Relaxed structures: amorphous Si67La20Al13 oxide

A learned potential made each cell by melting and quenching, and DFT then relaxed it at 0 K.

A cell of the glass, with its volume free (Al5La7O66Si24), relaxed in r2SCAN+rVV10:
102
Lattice="11.538 0 0 0 11.538 0 0 0 11.538" pbc="T T T"
Si 10.384 0.007 0.086
Si 1.802 0.619 0.074
O 7.167 2.89 0.075
O 2.01 5.933 0.106
O 1.903 8.488 0.363
Si 8.713 2.569 0.466
O 2.172 2.149 0.561
O 8.071 9.812 0.802
O 4.848 2.059 1.15
Al 3.036 9.625 1.09
O 1.993 11.066 1.239
O 3.458 4.219 1.449
Si 3.404 2.612 1.555
Si 2.488 5.491 1.609
O 10.591 11.11 1.604
O 8.779 2.429 2.102
O 1.082 4.959 2.249
La 7.969 11.159 2.445
O 3.244 6.56 2.516
O 3.135 9.124 2.772
O 2.919 2.061 2.98
La 0.277 9.796 3.034
O 11.163 3.024 3.186
Si 9.579 2.669 3.497
O 6.243 10.405 3.51
Si 0.548 4.29 3.628
Si 3.105 7.754 3.632
O 9.522 10.023 3.94
O 8.971 3.963 4.258
O 1.665 7.618 4.343
O 9.417 1.33 4.359
Si 3.007 2.633 4.489
O 11.177 5.348 4.459
O 1.828 3.845 4.559
O 0.935 11.163 4.594
O 4.486 3.029 4.825
O 4.239 7.607 4.791
Si 9.744 5.008 5.241
O 8.813 6.33 5.326
O 10.98 8.482 5.284
Si 9.763 9.524 5.439
La 5.936 10.063 5.543
O 2.48 1.583 5.589
Si 1.226 0.593 5.819
Al 0.854 7.657 5.903
Al 9.893 0.989 6.016
O 5.046 5.301 5.988
O 6.436 7.505 5.986
O 6.966 0.456 6.121
Si 4.935 6.848 6.067
O 8.465 8.827 6.147
O 0.002 1.61 6.174
Al 5.144 3.621 6.323
O 3.792 10.229 6.294
Si 8.007 7.276 6.358
O 10.112 10.79 6.451
O 10.159 4.378 6.647
O 6.745 3.119 6.799
O 1.531 8.854 6.968
Si 7.311 1.635 7.117
O 0.858 6.292 7.072
O 8.941 1.795 7.221
O 1.543 11.338 7.233
Si 2.6 10.015 7.267
La 0.947 3.695 7.351
O 4.263 7.315 7.49
O 4 3.188 7.595
O 8.143 6.647 7.817
O 10.645 7.938 8.063
Si 0.083 6.727 8.487
La 11.309 9.955 8.515
O 6.888 1.344 8.679
La 9.063 3.899 8.739
O 2.781 9.834 8.897
O 11.281 2.812 8.952
Si 4.659 6.815 9.015
O 5.021 11.035 9.028
Si 3.948 3.751 9.108
O 4.651 5.214 9.11
O 11.107 5.369 9.164
O 2.36 3.863 9.433
Si 7.666 6.81 9.421
O 6.124 7.382 9.351
Si 6.479 0.033 9.546
O 7.575 10.434 9.513
O 1.037 7.462 9.627
O 7.784 5.308 9.918
Si 3.747 10.647 9.944
O 3.602 7.374 10.1
O 8.582 7.894 10.146
O 4.805 2.88 10.208
O 2.767 0.377 10.34
O 10.135 10.33 10.555
Al 8.445 9.508 10.718
La 0.466 3.739 10.84
Si 2.151 7.359 10.791
O 6.136 0.635 11.026
O 0.247 0.764 11.114
Si 5.738 2.174 11.32
O 9.727 3.588 11.333
O 4.136 9.935 11.326
O 9.126 1.052 11.498

A cell of the glass, with its volume free (Al5La7O66Si24), relaxed in r2SCAN+rVV10:
102
Lattice="11.4617 0 0 0 11.4617 0 0 0 11.4617" pbc="T T T"
Si 7.582 10.332 0.047
O 9.071 10.953 0.077
Si 10.025 0.805 0.196
O 10.363 5.244 0.282
O 3.453 7.451 0.329
Al 9.137 3.895 0.423
O 5.186 5 0.538
O 3.069 3.589 0.709
O 4.413 1.266 1.009
O 7.141 10.091 1.608
O 10.505 0.928 1.712
Si 3.411 7.553 1.927
Al 3.295 2.519 2.051
O 8.73 3.667 2.091
Si 5.297 5.172 2.106
La 11.089 7.167 2.136
O 9.414 8.659 2.132
O 4.236 8.843 2.34
O 1.88 7.421 2.462
O 6.686 5.792 2.582
O 4.069 6.165 2.628
O 2.643 0.963 2.734
O 5.059 3.622 2.703
Si 8.297 9.624 2.716
La 4.53 10.923 2.9
Si 10.108 0.589 3.257
O 8.865 11.007 3.324
O 2.588 3.429 3.468
Si 8.618 3.199 3.619
O 11.455 5.441 3.689
O 9.578 1.953 3.948
O 7.474 8.88 3.932
O 11.403 11.459 3.92
Al 1.607 0.342 4.021
O 7.102 2.825 4.121
O 2.388 10.246 4.226
Si 5.576 3.377 4.281
La 2.344 5.887 4.502
O 9.088 4.421 4.639
La 7.108 6.361 4.663
O 9.515 6.906 4.701
O 4.501 2.287 4.844
Si 2.861 2.664 4.892
Si 10.335 5.482 4.851
O 5.663 10.595 4.89
O 5.49 4.785 5.029
O 3.334 7.961 5.129
O 0.733 8.138 5.053
Si 2.107 9 5.199
O 2.023 1.393 5.332
Si 6.721 9.499 5.283
O 2.433 3.916 5.845
O 6.2 8.131 6.009
O 11.03 5.557 6.312
O 7.97 10 6.258
La 10.326 8.255 6.484
O 11.135 10.338 6.678
O 2.188 9.559 6.817
O 3.239 5.997 6.989
Si 2.868 4.454 7.367
La 4.243 8.028 7.405
O 4.088 3.475 7.655
Si 0.896 10.16 7.661
O 10.346 3.205 7.767
Al 11.318 4.604 7.827
Si 7.855 10.188 7.883
O 7.105 3.959 8.181
O 1.517 4.35 8.202
O 6.251 10.326 8.343
O 8.429 8.691 8.38
O 8.679 11.381 8.47
Al 5.411 3.121 8.65
O 0.312 8.872 8.629
O 6.198 1.529 8.659
La 8.787 2.224 8.729
O 1.405 11.28 8.697
O 10.7 5.778 9.005
O 7.321 6.513 9.21
Si 5.882 0.115 9.362
Si 7.026 4.941 9.501
O 4.866 7.362 9.465
O 2.415 7.766 9.462
O 5.476 4.537 9.78
Si 8.048 7.847 9.752
O 4.355 0.085 9.907
Si 1.068 8.433 10.026
O 4.241 2.658 10.221
O 3.179 5.347 10.269
Si 3.588 6.913 10.287
Si 1.19 11.367 10.311
Si 10.533 6.28 10.49
O 11.198 0.511 10.595
O 8.05 4.374 10.604
O 9.333 7.371 10.579
O 7.35 8.929 10.727
O 6.708 11.454 10.762
O 1.28 9.813 10.87
O 2.237 0.892 11.009
Si 3.822 1.238 10.966
Si 4.092 4.206 11.027
O 0.307 7.323 10.963
O 9.415 2.244 11.205

A cell of the glass, with its volume free (Al4La8O66Si24), relaxed in r2SCAN+rVV10:
102
Lattice="11.2915 0 0 0 11.2915 0 0 0 11.2915" pbc="T T T"
La 10.686 0.962 0.018
O 8.172 1.477 0.009
Si 9.847 4.467 0.035
O 6.344 7.475 0.024
Si 0.249 7.209 0.143
O 10.802 3.219 0.227
Al 6.958 0.454 0.711
O 1.692 6.747 0.664
Si 6.807 8.774 0.855
O 3.456 0.104 0.955
Si 9.682 9.321 1.008
O 8.613 4.559 1.13
Si 3.431 3.876 1.246
O 10.877 8.233 1.22
O 5.046 3.941 1.365
O 8.322 8.489 1.374
O 1.029 0.709 1.764
O 9.879 10.666 1.87
Si 2.581 0.939 2.046
O 3.112 2.479 2.017
Si 2.378 6.495 2.089
O 3.82 7.202 2.068
O 5.777 8.94 2.072
O 2.732 4.916 2.284
O 6.766 0.487 2.395
Si 4.529 8.375 2.903
O 1.378 6.977 3.247
O 3.431 9.5 3.155
La 8.529 5.297 3.31
O 2.993 0.631 3.609
O 7.203 3.157 3.818
Si 7.282 11.235 3.802
La 11.059 0.114 3.869
O 10.032 7.395 3.916
O 7.761 9.747 3.944
O 0.306 2.369 4.047
La 4.928 3.281 3.955
O 11.042 5.062 4.058
O 5.734 5.327 4.21
O 7.556 7.149 4.245
O 8.571 0.944 4.262
Si 0.173 6.693 4.292
Si 2.867 10.439 4.332
O 4.998 7.869 4.356
Al 8.798 8.513 4.65
O 6.013 0.361 4.789
Si 11.073 3.607 4.849
O 1.389 10.116 4.758
Si 8.184 2.405 4.854
Si 6.069 6.769 4.864
O 9.414 3.465 4.971
O 9.964 9.893 5.376
O 3.819 10.422 5.649
O 0.627 6.9 5.772
Si 5.285 10.982 6.097
O 7.561 2.151 6.312
O 3.029 3.435 6.431
O 0.417 3.704 6.356
O 6.221 6.862 6.45
O 8.537 8.378 6.494
O 5.548 3.73 6.668
O 6.171 9.792 6.719
O 1.557 1.202 6.844
Si 9.535 9.671 6.929
Si 1.609 2.768 7.039
Al 6.902 8.269 7.137
O 3.913 5.834 7.208
O 5.023 0.686 7.314
Si 4.139 4.257 7.325
Si 6.927 3.172 7.399
O 7.953 4.427 7.497
O 10.78 9.151 7.85
O 8.702 10.739 7.785
La 0.279 6.694 7.94
O 2.739 8.244 7.949
La 2.492 10.624 8.049
Si 3.307 6.812 8.439
O 9.315 6.504 8.469
O 1.58 3.167 8.652
O 6.762 2.447 8.811
Si 8.355 5.324 8.79
O 4.143 3.737 8.876
O 6.767 8.319 8.868
La 6.69 11.183 8.859
O 2.109 5.913 9.017
O 6.893 5.697 9.515
O 4.551 6.939 9.496
Al 10.971 9.557 9.557
Si 2.832 3.191 9.682
O 4.272 10.66 9.729
O 0.7 10.954 9.66
Si 6.11 7.144 9.756
O 8.981 4.274 9.909
O 0.362 8.013 10.048
O 3.096 1.637 10.11
O 9.704 9.845 10.742
Si 4.084 0.525 10.814
La 6.786 3.405 10.998
O 5.551 1.214 11.14
O 2.754 3.986 11.085
O 10.601 5.901 11.254
O 6.848 10.15 11.287

A cell of the glass, with its volume free (Al5La7O66Si24), relaxed in r2SCAN+rVV10:
102
Lattice="11.3143 0 0 0 11.3143 0 0 0 11.3143" pbc="T T T"
Si 6.784 8.853 0.013
La 10.162 2.974 0.116
O 1.677 5.978 0.228
O 6.639 10.457 0.215
Si 6.447 3.95 0.316
O 3.113 8.781 0.27
Al 7.346 0.986 0.382
O 4.571 6.502 0.359
O 7.552 2.8 0.538
O 10.298 10.13 0.501
O 5.06 3.253 0.847
O 9.001 0.874 1.142
O 6.74 5.304 1.209
O 1.155 3.508 1.287
O 9.843 7.092 1.251
O 6.438 8.001 1.367
La 1.019 8.179 1.37
Si 5.745 6.53 1.507
Si 1.556 5.03 1.557
O 9.643 4.443 1.72
La 3.987 10.48 1.781
Si 9.482 10.789 1.77
O 6.433 0.941 2.098
Si 10.105 5.831 2.277
Al 5.362 2.41 2.372
O 0.449 5.919 2.394
O 8.111 10.19 2.434
O 2.911 5.003 2.47
O 1.785 10.112 2.522
O 3.852 1.577 2.764
O 2.657 7.574 2.911
O 5.086 6.432 2.972
O 10.472 10.673 3.03
Si 6.958 11.07 3.183
Si 3.499 6.287 3.275
O 5.68 10.153 3.447
O 6.048 3.345 3.629
O 9.683 6.156 3.815
Si 1.852 10.421 4.13
O 1.858 0.737 4.249
Si 3.132 1.708 4.234
O 7.437 0.333 4.642
O 2.757 3.17 4.642
O 3.204 9.805 4.695
Si 10.402 10.564 4.654
O 3.44 5.768 4.896
O 8.323 2.745 4.984
Si 6.885 3.525 4.974
O 0.565 5.058 4.969
O 0.553 9.994 5.016
O 10.001 0.706 5.205
Si 10.549 5.872 5.172
O 4.241 1.127 5.307
O 9.346 9.485 5.268
Al 2.104 4.524 5.395
O 7.101 5.089 5.366
Si 8.509 1.242 5.58
La 5.123 9.734 5.749
O 10.844 7.344 5.834
O 5.377 7.439 5.947
O 6.093 2.8 6.205
O 9.57 5.152 6.263
Si 4.266 6.379 6.264
Si 9.613 8.281 6.323
O 8.248 7.393 6.388
Si 8.067 5.762 6.481
Si 5.021 1.69 6.625
O 2.971 7.122 6.92
O 2.193 4.343 7.138
O 8.295 1.083 7.154
O 4.63 5.076 7.185
O 5.559 0.331 7.288
O 4.049 2.444 7.708
O 10.006 8.887 7.785
Si 3.605 4.014 7.917
O 7.583 5.383 7.958
O 3.748 9.511 7.965
Si 2.859 8.201 8.11
O 1.243 8.277 8.234
Al 8.376 1.466 8.851
Si 11.174 8.766 8.902
O 8.691 3.186 9.131
La 1.154 5.479 9.25
Si 7.963 4.619 9.324
O 3.299 7.289 9.428
O 3.266 4.192 9.47
La 5.09 11.01 9.495
O 0.228 10.166 9.596
O 9.663 0.691 9.79
O 7.007 1.044 9.906
O 0.542 3.598 9.953
O 10.817 7.618 10.007
O 6.518 4.435 10.081
O 9.009 5.502 10.219
O 5.433 8.589 10.345
O 8.093 8.298 10.624
Si 10.819 11.222 10.595
Si 4.057 7.747 10.784
Al 9.328 7.102 10.872
La 2.466 2.442 11.009
O 3.847 0.5 11.172
O 0.513 0.975 11.234

A cell of the glass, with its volume free (Al5La7O66Si24), relaxed in r2SCAN+rVV10:
102
Lattice="11.1953 0 0 0 11.1953 0 0 0 11.1953" pbc="T T T"
O 8.042 1.745 0.223
O 1.524 4.774 0.245
O 3.245 9.761 0.372
O 7.798 8.348 0.458
O 4.957 0.532 0.74
La 9.786 3.946 0.739
O 5.761 3.081 0.785
Si 10.873 9.874 0.776
O 3.256 2.545 1.157
Si 4.708 1.994 1.43
Al 2.244 3.888 1.542
O 5.538 9.067 1.527
O 9.513 10.259 1.625
Si 3.92 9.026 1.654
O 3.492 7.488 1.836
Si 6.888 8.205 1.833
O 0.872 9.515 1.76
O 6.584 6.693 2.195
O 0.762 3.377 2.264
O 9.933 5.426 2.291
O 3.296 4.981 2.469
O 1.142 6.589 2.539
O 7.955 3.461 2.608
O 1.344 0.856 2.684
O 10.057 1.839 2.835
Si 2.706 6.46 2.804
O 10.086 7.957 2.761
La 5.986 4.725 2.914
O 5.101 2.026 3.034
Si 10.789 6.513 3.032
O 7.679 9.048 2.983
Si 9.27 9.332 2.959
O 3.409 9.848 2.963
Al 1.715 10.42 2.971
Si 0.47 2.083 3.177
Si 8.621 2.266 3.45
O 7.502 1.046 3.579
Si 6.01 1.3 4.205
O 9.892 10.134 4.206
O 3.092 6.763 4.392
O 10.904 6.23 4.634
O 0.804 2.38 4.724
O 1.399 10.081 4.673
O 5.318 0.075 4.903
O 8.946 2.676 4.998
O 6.965 5.431 5.127
O 8.701 7.42 5.099
O 5.978 7.933 5.103
O 4.571 4.667 5.167
La 4.247 9.347 5.263
Si 11.1 10.023 5.295
O 6.336 2.531 5.366
O 1.923 4.641 5.511
Si 3.258 5.547 5.54
Si 7.194 6.989 5.508
Si 10.163 7.105 5.763
O 11.084 8.483 5.906
Si 1.446 3.14 5.996
Si 7.888 2.413 6.177
Al 6.033 4.322 6.205
O 10.759 11.111 6.408
O 2.702 2.446 6.732
O 8.05 1.027 6.915
O 0.176 3.303 7.04
O 3.364 6.37 6.961
O 8.689 9.379 6.97
O 7.625 3.717 7.065
O 10.233 6.511 7.242
O 7.319 7.023 7.191
Al 9.236 11.003 7.222
O 3.744 9.302 7.621
O 5.332 4.631 7.772
La 1.349 8.008 7.913
Si 7.762 8.463 7.854
O 6.422 9.35 8.069
Al 4.381 5.946 8.404
Si 0.254 2.958 8.621
La 8.723 5.231 8.619
La 3.897 2.589 8.656
Si 4.931 8.999 8.671
O 0.701 9.891 8.816
O 0.422 1.383 8.868
O 9.478 11.081 9
O 1.662 3.619 9.143
O 4.882 7.457 9.119
O 1.32 6.34 9.313
O 8.444 8.044 9.26
O 10.242 3.624 9.441
Si 11.109 11.146 9.396
O 6.18 1.838 9.664
O 3.601 5.009 9.682
O 3.215 0.785 9.881
Si 1.988 5.045 9.941
O 5.104 10.103 9.907
La 7.499 11.045 10.449
O 7.605 4.152 10.45
Si 6.906 2.766 10.793
O 9.346 6.166 10.768
Si 9.048 7.721 10.769
Si 4 10.971 10.784
O 10.36 8.641 11.01
O 11.141 11.16 11.023

A cell of the glass, with its volume free (Al5La7O66Si24), relaxed in r2SCAN+rVV10:
102
Lattice="11.3972 0 0 0 11.3972 0 0 0 11.3972" pbc="T T T"
O 5.764 0.286 0.015
Si 1.648 2.178 0.06
O 8.355 0.635 0.31
Si 9.065 10.564 0.313
Si 6.877 1.328 0.409
O 6.989 5.088 0.436
O 0.089 2.439 0.455
La 5.616 9.507 0.512
O 10.659 10.748 0.46
O 8.959 3.33 0.814
O 2.836 2.616 1.019
Si 0.684 6.122 0.962
O 10.925 4.962 1.075
Si 10.51 3.427 1.237
La 4.468 4.04 1.213
O 8.417 9.794 1.564
O 2.045 5.414 1.679
O 8.037 7.199 1.737
Si 6.887 6.066 1.758
O 5.317 6.461 1.763
O 6.534 2.071 1.881
O 0.198 7.287 1.949
O 4.03 10.091 2.077
Si 7.999 8.62 2.615
O 10.553 2.936 2.784
O 6.422 8.842 2.826
O 7.164 5.079 3.021
O 3.194 1.039 3.331
Si 2.112 5.222 3.325
O 3.242 4.071 3.442
Si 3.555 10.898 3.368
Si 6.682 1.915 3.503
La 4.289 7.917 3.557
O 6.972 0.334 3.767
O 9.045 8.588 3.835
O 0.631 4.785 3.926
O 2.383 9.855 3.94
O 2.311 6.653 4.003
O 7.869 2.845 4.141
Si 10.751 3.789 4.123
La 11.043 7.217 4.107
Al 3.555 2.493 4.21
O 5.346 2.5 4.217
Si 7.91 4.468 4.309
O 9.507 4.878 4.302
O 4.698 10.595 4.552
O 5.22 6.605 5.032
Si 6.202 11 5.037
O 0.95 0.264 5.073
O 0.14 9.186 5.239
Si 1.435 10.142 5.242
O 10.896 2.867 5.386
O 6.905 9.587 5.49
O 7.164 4.947 5.653
O 2.955 2.64 5.788
Al 0.108 1.406 5.967
La 9.319 9.723 6.044
O 6.378 0.591 6.263
Si 5.993 5.96 6.263
O 9.577 7.49 6.414
O 2.304 9.838 6.577
O 10.277 0.574 7.005
La 5.749 2.648 6.979
Al 6.386 8.928 7.042
O 3.776 0.502 7.225
O 6.482 7.193 7.223
Al 2.733 1.886 7.3
O 5.181 5.065 7.34
O 4.765 9.328 7.452
Si 3.513 10.356 7.548
O 0.98 1.684 7.57
O 9.474 5.062 7.574
O 7.787 2.97 7.753
Si 9.846 6.648 7.783
O 7.781 9.425 8.003
O 0.004 6.711 8.105
Si 10.932 1.278 8.351
O 3.699 2.839 8.42
Si 9.002 3.748 8.402
O 2.418 5.197 8.627
O 10.205 2.656 8.751
O 2.468 7.786 8.911
O 9.016 7.348 9.029
Al 1.317 6.461 9.136
La 4.712 6.71 9.111
O 3.022 10.336 9.096
Si 3.019 3.929 9.406
Si 8.015 8.569 9.396
O 11.169 0.169 9.474
O 8.573 4.418 9.835
O 6.582 8.088 9.997
Si 2.595 9.03 9.96
O 1.822 3.068 10.101
O 4.151 4.598 10.395
O 8.687 9.667 10.412
O 1.166 9.472 10.611
O 1.029 6.4 10.839
Si 0.488 10.93 10.812
O 6.831 2.683 10.875
O 3.805 8.501 10.888
O 1.651 0.562 11.244
Si 7.884 3.901 11.163
